Relaxed structures from a DFT study of these cases:
- (cyclopentadienyl)tris(dimethylamido)hafnium adsorbed on a full inhibitor layer of trimethoxy(phenyl)silane (bound by SiPh(OMe)3 + H* → SiC8H11O2* + CH4O; 2.1 per nm²) on amorphous SiO2 with 4.1 OH per nm²
- the reaction O-H* + HfCp(NMe2)3 → O-Hf(C5H5)(NMe2)2* + HNMe2 (HfCp(NMe2)3 = (cyclopentadienyl)tris(dimethylamido)hafnium) at a full inhibitor layer of trimethoxy(phenyl)silane (bound by SiPh(OMe)3 + H* → SiC8H11O2* + CH4O; 2.1 per nm²) on amorphous SiO2 with 4.1 OH per nm²
- the reaction O-[C8H11O2Si]* + HfCp(NMe2)3 → O-Hf(C5H5)(NMe2)2* + [C8H11O2Si]NMe2 (HfCp(NMe2)3 = (cyclopentadienyl)tris(dimethylamido)hafnium) at a full inhibitor layer of trimethoxy(phenyl)silane (bound by SiPh(OMe)3 + H* → SiC8H11O2* + CH4O; 2.1 per nm²) on amorphous SiO2 with 4.1 OH per nm²
- (cyclopentadienyl)tris(dimethylamido)hafnium adsorbed on a full inhibitor layer of trimethoxy(phenyl)silane (bound by SiPh(OMe)3 + H* → SiC8H11O2* + CH4O; 2.1 per nm²), less one molecule per cell, on amorphous SiO2 with 4.1 OH per nm²
- the reaction O-H* + HfCp(NMe2)3 → O-Hf(C5H5)(NMe2)2* + HNMe2 (HfCp(NMe2)3 = (cyclopentadienyl)tris(dimethylamido)hafnium) at a full inhibitor layer of trimethoxy(phenyl)silane (bound by SiPh(OMe)3 + H* → SiC8H11O2* + CH4O; 2.1 per nm²), less one molecule per cell, on amorphous SiO2 with 4.1 OH per nm²
- the reaction O-[C8H11O2Si]* + HfCp(NMe2)3 → O-Hf(C5H5)(NMe2)2* + [C8H11O2Si]NMe2 (HfCp(NMe2)3 = (cyclopentadienyl)tris(dimethylamido)hafnium) at a full inhibitor layer of trimethoxy(phenyl)silane (bound by SiPh(OMe)3 + H* → SiC8H11O2* + CH4O; 2.1 per nm²), less one molecule per cell, on amorphous SiO2 with 4.1 OH per nm²

They can include metastable forms and reference structures, such as a clean host or a free molecule. Learned potentials proposed many of the starting structures, and made any amorphous part.

A molecule (C10H17NO2Si), relaxed in r2SCAN+rVV10:
31
C10H17NO2Si
Si 0.331 -0.591 -0.122
C -1.044 1.838 -0.49
C -1.334 3.18 -0.283
C -0.613 3.907 0.658
C 0.395 3.287 1.387
C 0.684 1.944 1.174
C -0.03 1.195 0.232
H -1.618 1.277 -1.222
H -2.123 3.66 -0.851
H -0.839 4.954 0.824
H 0.956 3.852 2.123
H 1.468 1.464 1.747
C 2.17 -0.08 -1.984
O 1.007 -0.799 -1.602
H 2.996 -0.261 -1.289
H 2.466 -0.419 -2.977
H 1.975 0.996 -2.02
C 1.862 -2.337 1.198
O 1.372 -1.011 1.077
H 2.445 -2.402 2.116
H 1.039 -3.058 1.246
H 2.504 -2.6 0.351
C -1.551 -2.322 -1.293
N -1.053 -1.576 -0.158
C -1.923 -1.621 0.999
H -1.668 -3.385 -1.044
H -2.535 -1.951 -1.614
H -0.861 -2.239 -2.13
H -1.501 -1.038 1.82
H -2.917 -1.211 0.773
H -2.06 -2.651 1.354

A slab (C27H55HfN3O64Si31), relaxed in r2SCAN+rVV10 with the first 34 atoms held:
181
Lattice="12.0481 0 0 -0.1842 12.0409 0 0 0 30" pbc="T T F"
H 6.495 8.504 6
H 1.397 2.37 6.221
H 5.891 4.253 6.189
H 11.44 11.547 6.236
O 0.269 11.591 6.618
O 0.771 2.226 6.933
O 8.161 3.645 7.092
H 10.633 4.226 7.212
Si 6.606 3.958 7.436
Si 6.571 8.685 7.449
Si 0.771 0.764 7.654
O 7.192 10.182 7.744
H 2.94 4.14 7.884
Si 9.444 3.98 8.027
O 5.941 2.668 8.148
O 7.549 7.546 8.092
O 5.076 8.57 8.086
O 2.237 0.405 8.21
O 6.488 5.182 8.481
O 9.145 0.083 8.704
O 11.695 0.874 8.784
O 9.067 5.368 8.81
O 3.884 10.753 8.875
O 9.703 2.679 8.951
Si 7.654 6.183 8.968
Si 7.948 10.878 9.001
Si 3.326 0.06 9.346
Si 10.2 1.178 9.301
Si 4.285 9.267 9.312
O 8.806 9.659 9.647
O 2.968 8.441 9.835
O 6.863 11.426 10.101
O 5.329 9.28 10.562
O 2.308 11.819 10.685
Si 3.013 4.299 9.329
O 3.023 5.893 9.473
O 4.472 1.163 9.66
Si 5.365 2.514 9.669
O 4.375 3.74 9.993
O 1.79 3.607 10.142
O 7.314 6.451 10.524
Si 2.848 7.027 10.578
O 6.52 2.628 10.816
O 10.347 1.099 10.899
Si 9.182 9.473 11.217
O 1.398 6.8 11.272
O 11.713 3.282 11.544
O 10.67 10.002 11.457
O 4.118 7.045 11.6
Si 1.276 3.324 11.652
O 9.004 7.963 11.743
Si 7.099 11.498 11.707
O 9.036 3.176 11.786
Si 10.446 2.356 11.929
Si 4.975 8.403 11.924
O 7.982 0.861 12.014
Si 7.608 2.427 12.009
Si 7.672 7.066 11.969
Si 1.987 0.305 12.12
O 8.147 10.345 12.108
O 1.954 1.941 12.206
O 0.296 11.843 12.302
O 6.404 7.939 12.522
O 1.667 4.585 12.632
Si 1.143 6.133 12.732
Si 11.443 10.591 12.744
O 5.853 11.39 12.737
O 4.009 9.288 12.868
O 7.994 5.924 13.051
O 0.344 9.368 13.209
O 11.677 6.163 13.317
O 2.712 11.637 13.26
O 10.753 1.793 13.399
O 7.101 2.721 13.523
H 5.481 5.124 13.538
H 3.718 5.084 13.724
O 1.927 7.164 13.731
O 10.387 11.174 13.838
Si 3.354 10.309 13.945
C 4.662 4.972 14.246
Si 1.158 8.498 14.306
H 7.915 10.28 14.433
Si 5.929 11.325 14.393
Si 10.347 0.64 14.461
H 4.73 3.954 14.646
Si 8.547 5.725 14.562
H 1.733 2.567 14.741
O 9.281 4.292 14.691
O 8.772 0.884 14.756
Si 7.449 1.816 14.86
Si 11.274 6.563 14.865
O 9.689 6.848 14.884
O 2.291 9.496 14.869
O 7.063 10.292 14.881
O 4.514 10.787 14.941
O 6.224 0.773 15.006
O 4.706 5.943 15.295
O 0.032 7.919 15.318
H 9.018 3.775 15.473
O 7.36 5.9 15.627
H 2.295 3.926 15.735
O 11.243 0.71 15.783
C 1.85 2.927 15.763
O 11.763 5.409 15.86
H 11.659 1.546 16.079
H 4.654 8.559 16.14
H 9.79 9.262 16.13
O 7.639 2.722 16.174
H 2.515 2.254 16.309
O 0.572 2.94 16.403
Si 5.922 5.912 16.369
H 6.953 3.331 16.54
H 1.305 11.581 16.731
H 9.211 10.785 16.815
H 0.277 10.155 16.95
Si 11.965 4.308 17.028
H 8.261 9.303 17.027
C 9.283 9.709 16.997
C 5.084 8.494 17.131
O 5.943 4.466 17.175
H 1.329 6.932 17.308
C 5.726 7.318 17.532
C 0.994 10.807 17.451
O 10.559 3.729 17.59
H 3.925 4.573 17.733
H 9.096 5.206 17.698
H 10.66 7.503 17.683
H 1.893 10.21 17.689
H 4.499 10.488 17.654
H 9.52 1.177 17.752
H 4.691 2.966 17.816
C 4.841 4.033 17.985
C 4.992 9.583 17.989
C 1.579 6.326 18.172
N 10.002 9.436 18.226
C 9.598 4.471 18.335
C 1.024 5.046 18.311
H 9.074 7.558 18.47
C 10.077 8.013 18.468
H 1.737 1.128 18.602
N 0.41 11.384 18.64
H 8.863 3.763 18.715
H 7.593 11.395 18.695
C 9.423 0.852 18.777
C 6.267 7.257 18.822
H 5.072 4.204 19.037
H 2.884 7.82 18.998
C 2.45 6.835 19.129
H 10.068 4.994 19.174
H 6.772 6.354 19.156
C 1.509 0.27 19.261
C 5.533 9.504 19.268
C 8.318 11.944 19.278
C 1.367 4.296 19.446
H 10.553 7.8 19.427
Hf 10.638 10.919 19.461
H 2.288 11.83 19.504
H 0.962 3.296 19.573
C 6.173 8.341 19.685
H 11.008 2.035 19.79
C 10.218 1.303 19.861
H 5.463 10.354 19.938
H 0.756 9.14 19.99
H 1.102 0.666 20.197
C 2.769 6.078 20.25
C 2.226 4.807 20.41
H 6.604 8.283 20.678
C 8.553 11.798 20.665
C 9.794 0.628 21.027
H 3.447 6.479 20.996
C 0.349 9.072 21.001
N 11.208 9.898 21.143
H 0.13 8.011 21.201
H 2.475 4.214 21.282
H 8.022 11.13 21.327
H 1.14 9.376 21.705
H 10.217 0.739 22.014
C 10.684 9.774 22.482
H 9.802 10.398 22.624
H 10.399 8.734 22.707
H 11.431 10.066 23.237

A slab (C27H55HfN3O64Si31), relaxed in r2SCAN+rVV10 with the first 34 atoms held:
181
Lattice="12.0481 0 0 -0.1842 12.0409 0 0 0 30" pbc="T T F"
H 6.495 8.504 6
H 1.397 2.37 6.221
H 5.891 4.253 6.189
H 11.44 11.547 6.236
O 0.269 11.591 6.618
O 0.771 2.226 6.933
O 8.161 3.645 7.092
H 10.633 4.226 7.212
Si 6.606 3.958 7.436
Si 6.571 8.685 7.449
Si 0.771 0.764 7.654
O 7.192 10.182 7.744
H 2.94 4.14 7.884
Si 9.444 3.98 8.027
O 5.941 2.668 8.148
O 7.549 7.546 8.092
O 5.076 8.57 8.086
O 2.237 0.405 8.21
O 6.488 5.182 8.481
O 9.145 0.083 8.704
O 11.695 0.874 8.784
O 9.067 5.368 8.81
O 3.884 10.753 8.875
O 9.703 2.679 8.951
Si 7.654 6.183 8.968
Si 7.948 10.878 9.001
Si 3.326 0.06 9.346
Si 10.2 1.178 9.301
Si 4.285 9.267 9.312
O 8.806 9.659 9.647
O 2.968 8.441 9.835
O 6.863 11.426 10.101
O 5.329 9.28 10.562
O 2.308 11.819 10.685
Si 3.013 4.301 9.331
O 3.018 5.895 9.479
O 4.472 1.164 9.661
Si 5.366 2.514 9.669
O 4.378 3.742 9.993
O 1.794 3.611 10.151
O 7.315 6.455 10.522
Si 2.849 7.029 10.585
O 6.526 2.628 10.813
O 10.359 1.102 10.899
Si 9.192 9.476 11.212
O 1.405 6.798 11.294
O 10.68 10.016 11.437
O 11.725 3.284 11.567
O 4.125 7.045 11.601
Si 1.289 3.328 11.666
O 9.017 7.966 11.736
Si 7.107 11.493 11.708
O 9.047 3.175 11.782
Si 10.456 2.354 11.933
Si 4.98 8.404 11.926
O 7.991 0.858 12.004
Si 7.62 2.424 11.999
Si 7.679 7.076 11.963
Si 2.001 0.309 12.123
O 8.16 10.345 12.107
O 1.97 1.944 12.213
O 0.311 11.848 12.321
O 6.413 7.948 12.52
O 1.689 4.585 12.648
Si 11.45 10.592 12.73
O 5.873 11.378 12.75
Si 1.168 6.133 12.76
O 4.007 9.286 12.869
O 8.009 5.934 13.043
O 0.349 9.359 13.177
O 2.742 11.653 13.256
O 10.75 1.783 13.403
O 11.713 6.141 13.375
O 7.118 2.716 13.514
H 3.844 4.911 13.527
H 5.616 4.913 13.49
O 1.949 7.181 13.746
O 10.387 11.159 13.828
Si 3.373 10.32 13.944
C 4.739 4.812 14.132
Si 1.166 8.519 14.292
Si 5.948 11.318 14.408
Si 10.345 0.623 14.457
H 7.958 10.317 14.505
H 4.753 3.815 14.588
Si 8.556 5.768 14.559
O 9.288 4.338 14.722
O 8.774 0.879 14.762
Si 7.453 1.816 14.854
H 1.837 2.229 14.932
Si 11.282 6.598 14.899
O 9.699 6.893 14.87
O 2.275 9.539 14.862
O 7.087 10.298 14.914
O 4.533 10.774 14.946
O 6.228 0.776 15.003
O 4.715 5.832 15.132
O 0.046 7.958 15.316
H 8.981 3.799 15.472
H 2.154 3.894 15.457
O 7.361 5.983 15.61
O 11.255 0.679 15.775
C 1.811 2.908 15.784
H 11.644 1.543 16.037
O 11.732 5.501 15.976
O 7.63 2.751 16.151
H 3.758 7.929 16.173
O 0.465 2.961 16.268
Si 5.878 5.935 16.259
H 9.76 9.678 16.391
H 6.939 3.369 16.498
H 2.473 2.533 16.568
H 8.68 8.388 16.935
Si 11.901 4.281 17.022
C 4.385 8.184 17.018
O 5.957 4.521 17.126
C 9.099 9.364 17.217
C 5.493 7.384 17.316
H 8.268 10.066 17.282
O 10.469 3.712 17.539
H 3.236 9.921 17.529
H 1.339 6.819 17.615
H 8.974 0.368 17.676
H 3.932 4.435 17.659
H 9.137 5.31 17.665
H 11.653 8.548 17.716
H 0.053 11.385 17.668
C 4.089 9.304 17.784
H 7.229 0.316 17.945
C 4.915 4.131 18.029
H 4.943 3.045 18.128
H 10.467 7.311 18.16
C 9.532 4.49 18.275
C 8.194 0.555 18.42
C 0.972 4.837 18.381
C 1.551 6.112 18.411
C 6.303 7.738 18.404
C 10.865 8.299 18.442
N 9.811 9.29 18.477
H 10.961 1.457 18.628
H 8.195 1.636 18.628
H 8.705 3.838 18.553
H 7.184 7.149 18.645
C -0.054 11.634 18.714
C 4.903 9.64 18.86
H 5.079 4.591 19.004
C 11.471 0.708 19.219
H 9.989 4.906 19.178
C 6.015 8.861 19.169
H 0.858 2.94 19.412
C 1.281 3.94 19.415
C 2.398 6.487 19.45
H 11.335 8.181 19.424
H 2.849 7.472 19.452
H 4.673 10.516 19.454
N 8.212 11.811 19.619
H 1.009 9.98 19.761
C 0.439 10.896 19.816
Hf 9.915 10.734 19.901
H 6.669 9.143 19.986
H 6.193 11.959 20.212
C 2.126 4.312 20.452
C 2.68 5.589 20.472
C 7.391 0.071 20.611
C 11.534 0.663 20.636
H 9.049 7.904 20.701
H 7.443 1.123 20.941
C 0.042 11.557 21.002
H 2.351 3.606 21.243
H 11.081 1.375 21.312
H 3.34 5.882 21.28
H 7.325 11.474 21.489
N 9.508 9.726 21.633
C 9.144 8.324 21.704
H 0.259 11.231 22.009
H 8.183 8.187 22.223
H 9.893 7.735 22.257
H 9.875 11.355 22.911
C 9.625 10.292 22.958
H 8.681 10.202 23.517
H 10.402 9.789 23.556

A slab (C27H55HfN3O64Si31), relaxed in r2SCAN+rVV10 with the first 34 atoms held:
181
Lattice="12.0481 0 0 -0.1842 12.0409 0 0 0 30" pbc="T T F"
H 6.495 8.504 6
H 1.397 2.37 6.221
H 5.891 4.253 6.189
H 11.44 11.547 6.236
O 0.269 11.591 6.618
O 0.771 2.226 6.933
O 8.161 3.645 7.092
H 10.633 4.226 7.212
Si 6.606 3.958 7.436
Si 6.571 8.685 7.449
Si 0.771 0.764 7.654
O 7.192 10.182 7.744
H 2.94 4.14 7.884
Si 9.444 3.98 8.027
O 5.941 2.668 8.148
O 7.549 7.546 8.092
O 5.076 8.57 8.086
O 2.237 0.405 8.21
O 6.488 5.182 8.481
O 9.145 0.083 8.704
O 11.695 0.874 8.784
O 9.067 5.368 8.81
O 3.884 10.753 8.875
O 9.703 2.679 8.951
Si 7.654 6.183 8.968
Si 7.948 10.878 9.001
Si 3.326 0.06 9.346
Si 10.2 1.178 9.301
Si 4.285 9.267 9.312
O 8.806 9.659 9.647
O 2.968 8.441 9.835
O 6.863 11.426 10.101
O 5.329 9.28 10.562
O 2.308 11.819 10.685
Si 3.012 4.297 9.329
O 3.021 5.892 9.47
O 4.473 1.162 9.66
Si 5.365 2.513 9.67
O 4.376 3.74 9.994
O 1.79 3.603 10.141
O 7.315 6.451 10.524
Si 2.849 7.026 10.574
O 6.522 2.626 10.817
O 10.347 1.098 10.9
Si 9.182 9.471 11.217
O 1.398 6.803 11.266
O 10.671 10.002 11.454
O 11.714 3.278 11.551
O 4.12 7.042 11.595
Si 1.277 3.32 11.654
O 9.006 7.962 11.745
Si 7.097 11.496 11.708
O 9.036 3.173 11.788
Si 10.446 2.353 11.932
Si 4.976 8.4 11.923
O 7.979 0.858 12.019
Si 7.607 2.425 12.011
Si 7.672 7.064 11.97
Si 1.988 0.304 12.122
O 8.147 10.343 12.107
O 1.957 1.94 12.21
O 0.297 11.842 12.308
O 6.405 7.938 12.523
O 1.671 4.587 12.626
Si 1.144 6.135 12.724
Si 11.441 10.59 12.743
O 5.851 11.383 12.736
O 4.005 9.282 12.866
O 7.995 5.921 13.051
O 0.343 9.366 13.207
O 11.678 6.164 13.306
O 2.716 11.634 13.261
O 10.748 1.787 13.401
O 7.097 2.72 13.524
H 5.531 5.054 13.637
H 3.767 5.216 13.68
O 1.927 7.164 13.725
O 10.379 11.168 13.834
Si 3.356 10.304 13.944
C 4.646 5.003 14.277
Si 1.157 8.497 14.303
H 7.918 10.276 14.422
Si 5.931 11.319 14.393
Si 10.341 0.634 14.462
Si 8.549 5.72 14.562
H 4.567 3.988 14.685
O 9.28 4.284 14.69
O 8.769 0.887 14.766
Si 7.443 1.816 14.863
H 1.913 3.566 14.947
Si 11.28 6.556 14.857
O 9.695 6.839 14.884
O 2.29 9.493 14.868
O 7.071 10.291 14.878
O 4.518 10.776 14.941
O 6.221 0.768 15.002
O 4.712 5.972 15.326
O 0.033 7.914 15.314
H 1.948 1.835 15.357
H 9.022 3.772 15.476
O 7.365 5.901 15.627
O 11.245 0.693 15.779
C 1.832 2.842 15.761
O 11.782 5.398 15.841
H 11.641 1.537 16.083
O 7.625 2.724 16.177
H 4.596 8.547 16.192
H 9.774 9.238 16.151
O 0.549 2.914 16.386
Si 5.937 5.933 16.389
H 2.622 3.025 16.495
H 6.943 3.334 16.546
H 1.274 11.548 16.711
H 9.159 10.756 16.814
Si 11.971 4.296 17.011
C 9.262 9.686 17.014
H 0.271 10.112 16.98
H 8.251 9.253 17.06
O 5.962 4.491 17.203
C 5.071 8.502 17.164
H 1.324 6.92 17.309
C 5.76 7.346 17.546
C 0.981 10.79 17.455
O 10.554 3.741 17.573
H 9.56 1.255 17.738
H 9.117 5.242 17.681
H 10.72 7.545 17.691
H 1.892 10.217 17.705
H 4.458 10.485 17.698
H 3.961 4.596 17.816
H 4.771 3.017 18
C 4.987 9.595 18.018
C 4.898 4.098 18.08
C 1.576 6.31 18.17
N 10.002 9.454 18.24
C 9.61 4.501 18.319
C 1.035 5.023 18.296
H 9.161 7.541 18.533
C 10.144 8.038 18.491
H 1.725 1.131 18.555
N 0.395 11.39 18.632
H 7.596 11.46 18.575
H 8.864 3.807 18.706
C 9.426 0.906 18.751
C 6.356 7.309 18.812
H 2.853 7.815 19.019
H 5.154 4.357 19.109
H 6.898 6.423 19.13
C 2.433 6.823 19.138
C 1.492 0.292 19.234
H 10.093 5.02 19.154
C 8.304 11.99 19.196
C 5.584 9.541 19.273
C 1.381 4.266 19.425
H 10.661 7.856 19.436
H 0.988 3.261 19.541
Hf 10.625 10.953 19.461
H 2.267 11.855 19.497
C 6.271 8.398 19.671
C 10.184 1.327 19.874
H 10.977 2.06 19.854
H 5.519 10.394 19.939
H 1.078 0.712 20.157
H 0.949 9.375 20.164
C 2.756 6.06 20.254
C 2.23 4.779 20.398
H 6.745 8.358 20.645
C 8.483 11.811 20.588
C 9.714 0.627 21.009
H 3.423 6.463 21.008
C 0.435 9.222 21.114
N 11.223 9.948 21.146
H 0.281 8.138 21.243
H 7.922 11.133 21.214
H 2.483 4.181 21.266
H 1.106 9.548 21.925
H 10.099 0.713 22.014
C 10.584 9.748 22.427
H 9.637 10.283 22.488
H 10.379 8.681 22.61
H 11.224 10.092 23.256

A slab (C16H32O64Si31), relaxed in r2SCAN+rVV10 with the first 34 atoms held:
143
Lattice="12.0481 0 0 -0.1842 12.0409 0 0 0 30" pbc="T T F"
H 6.495 8.504 6
H 1.397 2.37 6.221
H 5.891 4.253 6.189
H 11.44 11.547 6.235
O 0.269 11.591 6.618
O 0.771 2.226 6.933
O 8.161 3.645 7.092
H 10.633 4.226 7.212
Si 6.606 3.958 7.436
Si 6.571 8.685 7.449
Si 0.771 0.764 7.654
O 7.192 10.182 7.744
H 2.94 4.14 7.884
Si 9.444 3.98 8.027
O 5.941 2.668 8.148
O 7.549 7.546 8.092
O 5.076 8.57 8.086
O 2.237 0.405 8.21
O 6.488 5.182 8.481
O 9.145 0.083 8.704
O 11.695 0.874 8.784
O 9.067 5.368 8.81
O 3.884 10.753 8.875
O 9.703 2.679 8.951
Si 7.654 6.183 8.968
Si 7.948 10.878 9.001
Si 3.326 0.06 9.346
Si 10.2 1.178 9.301
Si 4.285 9.267 9.312
O 8.806 9.659 9.647
O 2.968 8.441 9.835
O 6.863 11.426 10.101
O 5.329 9.28 10.562
O 2.308 11.819 10.685
Si 3.01 4.302 9.332
O 3.014 5.896 9.482
O 4.471 1.164 9.661
Si 5.365 2.515 9.671
O 4.375 3.743 9.991
O 1.79 3.616 10.153
O 7.313 6.455 10.522
Si 2.846 7.031 10.588
O 6.518 2.63 10.822
O 10.351 1.096 10.898
Si 9.195 9.473 11.211
O 1.403 6.808 11.297
O 10.688 9.999 11.432
O 11.714 3.279 11.554
O 4.122 7.047 11.602
Si 1.275 3.33 11.663
O 9.014 7.963 11.736
Si 7.108 11.489 11.709
O 9.04 3.172 11.781
Si 10.448 2.349 11.932
Si 4.977 8.406 11.926
O 7.983 0.857 12.008
Si 7.614 2.422 12.008
Si 7.676 7.074 11.964
Si 1.996 0.313 12.12
O 8.168 10.346 12.104
O 1.963 1.949 12.21
O 0.306 11.851 12.305
O 6.41 7.948 12.52
O 1.656 4.591 12.65
Si 11.459 10.586 12.721
Si 1.144 6.143 12.759
O 5.877 11.362 12.752
O 4.003 9.288 12.867
O 8 5.932 13.045
O 0.375 9.366 13.166
O 2.733 11.654 13.257
O 10.749 1.778 13.399
H 5.575 4.997 13.436
O 11.681 6.176 13.354
O 7.126 2.708 13.529
H 3.805 4.963 13.52
O 1.929 7.172 13.761
O 10.396 11.147 13.819
Si 3.365 10.321 13.942
C 4.717 4.855 14.097
Si 1.161 8.522 14.302
Si 5.953 11.303 14.411
Si 10.364 0.609 14.454
H 4.761 3.843 14.514
H 7.948 10.281 14.504
Si 8.547 5.752 14.559
O 9.298 4.33 14.699
O 8.792 0.854 14.757
Si 7.477 1.794 14.86
H 1.858 2.265 14.853
Si 11.259 6.622 14.885
O 9.671 6.894 14.886
O 2.283 9.53 14.869
O 7.079 10.27 14.917
O 4.529 10.775 14.944
O 6.245 0.759 15.006
O 4.704 5.839 15.134
O 0.015 7.984 15.311
H 2.162 3.932 15.375
H 9.031 3.792 15.465
O 7.346 5.923 15.612
C 1.833 2.944 15.705
O 11.298 0.664 15.752
O 11.735 5.517 15.943
H 11.663 1.531 16.021
H 4.157 8.253 16.061
O 7.665 2.714 16.166
O 0.494 2.981 16.204
Si 5.865 5.873 16.264
H 2.508 2.578 16.481
H 6.963 3.324 16.499
Si 11.92 4.287 16.969
C 4.636 8.289 17.031
O 5.919 4.436 17.09
C 5.507 7.262 17.407
O 10.497 3.708 17.493
H 3.892 4.446 17.62
H 1.316 6.839 17.56
H 3.71 10.144 17.569
H 9.239 5.361 17.688
H 4.771 2.912 17.846
C 4.841 3.998 17.925
C 4.378 9.353 17.886
C 9.571 4.48 18.249
C 1 4.847 18.319
C 1.56 6.13 18.345
H 8.707 3.851 18.454
C 6.107 7.32 18.671
H 5.042 4.276 18.96
H 6.786 6.533 18.986
C 4.983 9.396 19.137
H 10.016 4.809 19.193
H 0.924 2.947 19.34
C 1.342 3.95 19.343
C 2.429 6.509 19.363
H 2.865 7.501 19.361
C 5.846 8.378 19.532
H 4.785 10.226 19.806
C 2.205 4.328 20.363
C 2.747 5.61 20.373
H 6.32 8.415 20.506
H 2.456 3.625 21.149
H 3.426 5.907 21.164

A slab (C16H32O64Si31), relaxed in r2SCAN+rVV10 with the first 34 atoms held:
143
Lattice="12.0481 0 0 -0.1842 12.0409 0 0 0 30" pbc="T T F"
H 6.495 8.504 6
H 1.397 2.37 6.221
H 5.891 4.253 6.189
H 11.44 11.547 6.235
O 0.269 11.591 6.618
O 0.771 2.226 6.933
O 8.161 3.645 7.092
H 10.633 4.226 7.212
Si 6.606 3.958 7.436
Si 6.571 8.685 7.449
Si 0.771 0.764 7.654
O 7.192 10.182 7.744
H 2.94 4.14 7.884
Si 9.444 3.98 8.027
O 5.941 2.668 8.148
O 7.549 7.546 8.092
O 5.076 8.57 8.086
O 2.237 0.405 8.21
O 6.488 5.182 8.481
O 9.145 0.083 8.704
O 11.695 0.874 8.784
O 9.067 5.368 8.81
O 3.884 10.753 8.875
O 9.703 2.679 8.951
Si 7.654 6.183 8.968
Si 7.948 10.878 9.001
Si 3.326 0.06 9.346
Si 10.2 1.178 9.301
Si 4.285 9.267 9.312
O 8.806 9.659 9.647
O 2.968 8.441 9.835
O 6.863 11.426 10.101
O 5.329 9.28 10.562
O 2.308 11.819 10.685
Si 2.996 4.29 9.332
O 2.975 5.882 9.494
O 4.471 1.165 9.662
Si 5.36 2.519 9.667
O 4.37 3.746 9.99
O 1.782 3.564 10.128
O 7.317 6.451 10.525
Si 2.835 7.032 10.589
O 6.522 2.64 10.808
O 10.353 1.099 10.9
Si 9.195 9.474 11.213
O 1.397 6.835 11.315
O 10.686 10.003 11.447
O 11.724 3.275 11.58
O 4.126 7.042 11.587
Si 1.29 3.315 11.656
O 9.012 7.965 11.737
Si 7.105 11.49 11.708
O 9.045 3.171 11.791
Si 10.454 2.346 11.941
Si 4.976 8.401 11.922
O 7.972 0.862 12.006
Si 7.611 2.43 11.996
Si 7.674 7.074 11.968
Si 2.005 0.303 12.127
O 8.171 10.353 12.107
O 1.968 1.935 12.214
O 0.321 11.823 12.332
O 6.409 7.953 12.517
O 1.722 4.592 12.587
Si 11.458 10.57 12.744
Si 1.188 6.124 12.766
O 5.876 11.353 12.753
O 3.998 9.277 12.864
H 4.788 5.172 13.111
O 7.994 5.945 13.062
O 0.338 9.33 13.206
O 2.752 11.647 13.258
O 10.74 1.761 13.407
O 11.742 6.106 13.401
O 7.098 2.718 13.511
O 1.967 7.167 13.761
O 10.403 11.147 13.846
Si 3.37 10.308 13.944
C 4.538 4.878 14.131
H 3.485 4.607 14.178
Si 1.173 8.496 14.315
H 5.145 4.009 14.402
Si 5.947 11.297 14.41
Si 10.325 0.605 14.461
H 7.936 10.26 14.459
Si 8.568 5.78 14.569
O 8.75 0.865 14.739
O 9.277 4.339 14.737
Si 7.433 1.798 14.836
Si 11.301 6.571 14.919
O 9.724 6.891 14.863
O 2.277 9.532 14.869
O 7.096 10.294 14.926
O 4.534 10.751 14.95
O 6.207 0.763 14.994
H 2.914 2.387 14.989
O 4.762 5.979 15.014
H 1.419 1.457 15.256
H 8.872 3.773 15.419
O 0.076 7.919 15.355
O 1.27 3.508 15.489
C 2.019 2.298 15.606
O 7.398 6.001 15.649
O 11.199 0.673 15.804
O 11.677 5.465 16.02
O 7.621 2.733 16.138
H 3.896 8.103 16.131
Si 5.874 5.952 16.187
H 11.212 1.522 16.293
H 6.924 3.373 16.438
H 2.321 2.108 16.641
Si 0.346 4.167 16.646
H 3.796 4.158 16.829
O 5.857 4.471 16.94
C 4.47 8.233 17.04
O 11.275 3.038 17.077
C 5.496 7.332 17.337
H 4.764 2.843 17.537
C 4.644 3.926 17.476
H 1.621 6.702 17.518
H 3.399 9.994 17.626
H 9.696 4.215 17.758
C 4.185 9.296 17.888
H 9.56 2.469 18.036
C 10.247 3.312 18.036
C 1.284 4.67 18.159
C 1.799 5.966 18.297
H 4.456 4.333 18.47
C 6.226 7.514 18.518
H 7.034 6.833 18.767
H 10.679 3.444 19.03
H 1.138 2.737 19.109
C 4.916 9.461 19.058
C 1.53 3.747 19.186
C 2.534 6.328 19.419
C 5.936 8.568 19.375
H 2.938 7.33 19.499
H 4.698 10.289 19.722
C 2.258 4.108 20.314
H 6.51 8.7 20.285
C 2.759 5.4 20.43
H 2.434 3.384 21.1
H 3.33 5.684 21.306
